Relaxed crystal structures

RbSeH (P4/nmm), relaxed in r2SCAN+rVV10:
{"group": "P4/nmm", "origin": 2, "cell": {"a": 6.218, "c": 3.936}, "sites": [["Rb", "2a", 0.75, 0.25, 0], ["Se", "2c", 0.25, 0.25, 0.4532], ["H", "2c", 0.25, 0.25, 0.8267]]}

CsRbS (P4/nmm), relaxed in PBEsol:
{"group": "P4/nmm", "origin": 2, "cell": {"a": 5.15, "c": 8.373}, "sites": [["Cs", "2c", 0.25, 0.25, 0.3686], ["Rb", "2a", 0.75, 0.25, 0], ["S", "2c", 0.25, 0.25, 0.7642]]}

CsRbSe (P4/nmm), relaxed in PBEsol:
{"group": "P4/nmm", "origin": 2, "cell": {"a": 5.301, "c": 8.734}, "sites": [["Cs", "2c", 0.25, 0.25, 0.3665], ["Rb", "2a", 0.75, 0.25, 0], ["Se", "2c", 0.25, 0.25, 0.7626]]}
